Relaxed structures: P63/mmc V2AlC(0001) on Cmcm NbB(001)

12 cells of V2AlC(0001) on 6 of NbB(001), with [1-210] along [010]; the film is strained by +1.0% and −1.0% in the plane and +0.0% along its normal. The learned potential PET-MAD placed the film on the substrate, for up to three pairs of terminations. DFT then relaxed up to 6 Å on each side of the interface, with the rest of the substrate held and the rest of the film rigid, and the same atoms of each slab alone.

The interface (24 Al, 48 B, 24 C, 48 Nb and 48 V atoms), relaxed in r2SCAN+rVV10:
192
Lattice="0 8.7249 0 -9.8767 0 0 0 0 38.4" pbc="T T F"
Nb -6.584 1.194 7.15
Nb -3.292 1.194 7.15
Nb 0 1.194 7.15
Nb -8.23 5.556 7.15
Nb -4.938 5.556 7.15
Nb -1.646 5.556 7.15
B -6.584 3.954 7.231
B -3.291 3.954 7.231
B 0.001 3.954 7.231
B -8.23 8.316 7.231
B -4.938 8.316 7.231
B -1.645 8.316 7.231
B -8.231 0.54 8.727
B -4.939 0.54 8.727
B -1.647 0.54 8.727
Nb -8.23 3.082 8.656
Nb -4.938 3.082 8.656
Nb -1.646 3.082 8.656
B -6.585 4.902 8.727
B -3.293 4.902 8.727
B -0.001 4.902 8.727
Nb -6.584 7.444 8.656
Nb -3.292 7.444 8.656
Nb 0 7.444 8.656
Nb -6.585 1.273 10.277
Nb -3.292 1.273 10.277
Nb 0 1.273 10.277
B -6.585 3.857 10.295
B -3.293 3.857 10.295
B -0.001 3.857 10.295
Nb -8.231 5.636 10.277
Nb -4.939 5.636 10.277
Nb -1.646 5.636 10.277
B -8.231 8.219 10.295
B -4.939 8.219 10.295
B -1.647 8.219 10.295
B -8.231 0.513 11.87
B -4.938 0.513 11.87
B -1.646 0.513 11.87
Nb -8.231 3.094 11.87
Nb -4.938 3.094 11.87
Nb -1.646 3.094 11.87
B -6.585 4.875 11.87
B -3.292 4.875 11.87
B 0 4.875 11.87
Nb -6.584 7.457 11.87
Nb -3.292 7.457 11.87
Nb 0 7.457 11.87
Nb -9.867 1.279 13.445
Nb -3.298 1.278 13.447
B -9.871 3.864 13.444
Nb -8.221 5.639 13.448
Nb -1.642 5.641 13.443
B -1.643 8.225 13.442
Nb -6.58 1.276 13.454
B -6.578 3.861 13.451
B -3.291 3.86 13.453
Nb -4.937 5.638 13.452
B -8.223 8.221 13.455
B -4.94 8.224 13.451
B -8.216 0.519 15.048
B -1.645 0.534 15.007
Nb -8.217 3.102 15.018
Nb -4.933 3.099 15.033
Nb -1.639 3.112 15.029
B -9.858 4.896 15.017
B -3.291 4.88 15.035
Nb -9.863 7.472 15.025
Nb -6.577 7.459 15.041
Nb -3.294 7.468 15.018
B -4.942 0.523 15.05
B -6.574 4.891 15.052
B -1.653 8.236 16.543
Nb -9.847 1.278 16.633
Nb -3.317 1.287 16.644
B -9.845 3.88 16.569
B -6.577 3.864 16.609
Nb -1.649 5.64 16.617
B -4.915 8.215 16.628
Nb -6.585 1.27 16.675
B -3.265 3.83 16.651
Nb -4.919 5.636 16.668
Nb -8.204 5.652 16.657
B -8.242 8.195 16.668
B -1.651 0.474 18.013
Nb -1.538 3.003 18.102
Nb -8.196 3.128 18.125
B -9.875 4.861 18.062
Nb -3.263 7.448 18.12
Nb -0.091 7.414 18.12
Nb -4.977 3.114 18.152
B -3.203 4.838 18.206
Nb -6.536 7.507 18.165
B -8.281 0.496 18.326
B -4.931 0.534 18.338
B -6.503 4.936 18.386
V -6.768 0.726 20.094
V -9.259 4.975 20.15
V -4.412 5.048 20.121
V -1.853 0.562 20.16
V -9.274 2.036 20.219
V -1.875 6.382 20.215
V -4.311 2.018 20.332
V -6.785 3.608 20.324
V -4.417 7.959 20.341
V -1.967 3.557 20.4
V -6.812 6.401 20.392
V -9.154 7.965 20.359
C -0.191 6.437 21.35
C -0.224 0.62 21.38
C -2.66 2.043 21.418
C -7.625 2.097 21.366
C -5.122 3.544 21.392
C -0.225 3.53 21.356
C -2.726 5.037 21.411
C -5.158 6.459 21.425
C -7.561 7.918 21.445
C -2.676 7.871 21.358
C -5.178 0.657 21.463
C -7.655 4.974 21.451
V -8.419 0.646 22.525
V -3.463 0.622 22.528
V -5.988 2.1 22.526
V -1.01 2.058 22.513
V -8.471 3.523 22.51
V -3.508 3.557 22.537
V -5.949 4.984 22.543
V -1.019 4.999 22.503
V -8.459 6.428 22.54
V -3.507 6.452 22.511
V -1.036 7.881 22.496
V -5.965 7.93 22.552
Al -6.777 0.63 24.678
Al -1.839 0.63 24.678
Al -9.246 2.084 24.678
Al -4.308 2.084 24.678
Al -6.777 3.538 24.678
Al -1.839 3.538 24.678
Al -9.246 4.992 24.678
Al -4.308 4.992 24.678
Al -6.777 6.447 24.678
Al -1.839 6.447 24.678
Al -9.246 7.901 24.678
Al -4.308 7.901 24.678
V -8.431 0.631 26.825
V -3.493 0.631 26.825
V -5.962 2.085 26.825
V -1.024 2.085 26.825
V -8.431 3.539 26.825
V -3.493 3.539 26.825
V -5.962 4.993 26.825
V -1.024 4.993 26.825
V -8.431 6.448 26.825
V -3.493 6.448 26.825
V -5.962 7.902 26.825
V -1.024 7.902 26.825
C -5.142 0.631 27.958
C -0.204 0.631 27.958
C -7.611 2.086 27.958
C -2.673 2.086 27.958
C -5.142 3.54 27.958
C -0.204 3.54 27.958
C -7.611 4.994 27.958
C -2.673 4.994 27.958
C -5.142 6.448 27.958
C -0.204 6.448 27.958
C -7.611 7.902 27.958
C -2.673 7.902 27.958
V -6.789 0.63 29.081
V -1.851 0.63 29.081
V -9.258 2.084 29.081
V -4.32 2.084 29.081
V -6.789 3.539 29.081
V -1.851 3.539 29.081
V -9.258 4.993 29.081
V -4.32 4.993 29.081
V -6.789 6.447 29.081
V -1.851 6.447 29.081
V -9.258 7.901 29.081
V -4.32 7.901 29.081
Al -8.435 0.635 31.286
Al -3.496 0.635 31.286
Al -5.966 2.089 31.286
Al -1.027 2.089 31.286
Al -8.435 3.543 31.286
Al -3.496 3.543 31.286
Al -5.965 4.998 31.286
Al -1.027 4.998 31.286
Al -8.435 6.452 31.286
Al -3.496 6.452 31.286
Al -5.965 7.906 31.286
Al -1.027 7.906 31.286

The strained slab of P63/mmc V2AlC(0001) alone (24 Al, 24 C and 48 V atoms), relaxed in r2SCAN+rVV10:
96
Lattice="0 8.7249 0 -9.8767 0 0 0 0 24" pbc="T T F"
V -6.754 0.63 6.511
V -1.816 0.63 6.511
V -9.223 2.084 6.511
V -4.285 2.084 6.511
V -6.754 3.538 6.511
V -1.816 3.538 6.511
V -9.223 4.992 6.511
V -4.285 4.992 6.511
V -6.754 6.447 6.511
V -1.816 6.447 6.511
V -9.223 7.901 6.511
V -4.285 7.901 6.511
C -5.095 0.63 7.555
C -0.156 0.63 7.555
C -7.564 2.084 7.555
C -2.625 2.084 7.555
C -5.095 3.538 7.555
C -0.156 3.538 7.555
C -7.564 4.992 7.555
C -2.625 4.992 7.555
C -5.095 6.447 7.555
C -0.156 6.447 7.555
C -7.564 7.901 7.555
C -2.625 7.901 7.555
V -8.379 0.63 8.705
V -3.441 0.63 8.705
V -5.91 2.084 8.705
V -0.972 2.084 8.705
V -8.379 3.538 8.705
V -3.441 3.538 8.705
V -5.91 4.992 8.705
V -0.972 4.992 8.705
V -8.379 6.447 8.705
V -3.441 6.447 8.705
V -5.91 7.901 8.705
V -0.972 7.901 8.705
Al -6.724 0.63 10.872
Al -1.786 0.63 10.872
Al -9.194 2.084 10.872
Al -4.255 2.084 10.872
Al -6.724 3.538 10.872
Al -1.786 3.538 10.872
Al -9.194 4.992 10.872
Al -4.255 4.992 10.872
Al -6.724 6.446 10.872
Al -1.786 6.446 10.872
Al -9.194 7.901 10.872
Al -4.255 7.901 10.872
V -8.379 0.631 13.019
V -3.44 0.631 13.019
V -5.909 2.085 13.019
V -0.971 2.085 13.019
V -8.379 3.539 13.019
V -3.44 3.539 13.019
V -5.909 4.993 13.019
V -0.971 4.993 13.019
V -8.379 6.447 13.019
V -3.44 6.447 13.019
V -5.909 7.902 13.019
V -0.971 7.902 13.019
C -5.089 0.631 14.152
C -0.151 0.631 14.152
C -7.558 2.085 14.152
C -2.62 2.085 14.152
C -5.089 3.539 14.152
C -0.151 3.539 14.152
C -7.558 4.994 14.152
C -2.62 4.994 14.152
C -5.089 6.448 14.152
C -0.151 6.448 14.152
C -7.558 7.902 14.152
C -2.62 7.902 14.152
V -6.736 0.63 15.275
V -1.798 0.63 15.275
V -9.205 2.084 15.275
V -4.267 2.084 15.275
V -6.736 3.538 15.275
V -1.798 3.538 15.275
V -9.205 4.993 15.275
V -4.267 4.993 15.275
V -6.736 6.447 15.275
V -1.798 6.447 15.275
V -9.205 7.901 15.275
V -4.267 7.901 15.275
Al -8.382 0.635 17.48
Al -3.444 0.635 17.48
Al -5.913 2.089 17.48
Al -0.974 2.089 17.48
Al -8.382 3.543 17.48
Al -3.444 3.543 17.48
Al -5.913 4.997 17.48
Al -0.974 4.997 17.48
Al -8.382 6.452 17.48
Al -3.444 6.452 17.48
Al -5.913 7.906 17.48
Al -0.974 7.906 17.48
